Relaxed point defects in Dy3Al5O12 (Ia-3d)

Each is one defect in a periodic cell, named by the atoms that it adds and removes. Nearby atoms may have rearranged, and its site needn't be the most stable one. Unless it was free, the lattice is the bulk crystal's, which may come from another functional.

One O vacancy (Al20Dy12O47), relaxed in r2SCAN:
79
Lattice="5.999 5.999 -5.999 5.999 5.999 5.999 5.999 -5.999 5.999" pbc="T T T"
O 7.214 3.602 -3.366
Dy 7.5 5.991 -2.984
O 9.369 4.785 -2.39
O 5.627 5.396 -1.799
Dy 5.99 3.013 -1.502
O 8.394 2.629 -1.209
O 3.61 3.361 -1.208
O 9.6 8.629 -1.214
O 7.786 6.37 -0.61
O 11.391 4.221 -0.374
Al 5.998 0.001 0.004
Dy 2.997 1.504 0.011
Al 9.006 1.501 0.006
Dy 8.996 4.502 -0.001
Al 8.997 7.5 0.002
O 5.386 1.788 0.368
O 6.608 4.215 0.366
O 11.389 10.2 0.353
O 1.759 -0.363 0.63
O 7.787 0.372 0.605
O 10.211 6.369 0.609
O 9.623 2.639 1.211
Al 6.001 3 1.496
Dy 11.998 3.056 1.511
Al 11.999 8.999 1.501
O 5.641 -0.612 1.791
O 12.363 5.396 1.788
O 9.368 -1.207 2.384
O 3.371 1.211 2.389
O 8.632 4.788 2.387
O 7.216 2.394 2.625
O 4.786 3.606 2.629
O 10.782 8.389 2.629
Al 10.573 0.061 2.875
Al 9.001 -2.989 3.002
Al 4.506 -0.002 2.999
Dy 7.527 -0.002 3.006
Al 3 2.997 2.999
Al 9.002 2.998 3.002
Al 7.499 6 2.991
Dy 10.492 6.009 3.007
Al 13.495 6.002 3.005
Al 14.997 8.991 3.002
O 7.212 -2.403 3.387
O 13.202 2.376 3.354
O 10.786 3.627 3.376
O 9.373 1.218 3.598
O 14.623 4.782 3.606
O 8.621 7.213 3.619
O 5.634 0.615 4.211
O 6.369 5.392 4.205
O 12.359 6.607 4.215
Al 5.993 -3.012 4.513
Dy 5.999 2.983 4.492
Al 11.994 2.991 4.498
O 8.383 3.376 4.789
O 7.788 -0.364 5.392
O 10.197 5.635 5.407
O 16.213 6.36 5.395
O 11.387 1.79 5.638
O 12.606 4.208 5.629
O 6.568 -4.225 5.687
Al 9.003 -1.496 5.992
Al 6 0.009 5.995
Al 11.993 0.001 5.986
Dy 9.01 1.5 5.982
Al 8.984 4.502 6.011
Dy 14.991 4.498 6.008
Al 5.992 5.97 5.971
O 6.609 1.787 6.369
O 10.214 -0.369 6.609
O 8.389 -2.623 7.21
O 14.385 2.629 7.216
O 9.603 3.368 7.215
Dy 12 3.001 7.505
O 12.365 0.608 7.781
O 8.631 1.209 8.391
Dy 10.495 -0.008 8.984
O 10.786 2.382 9.373
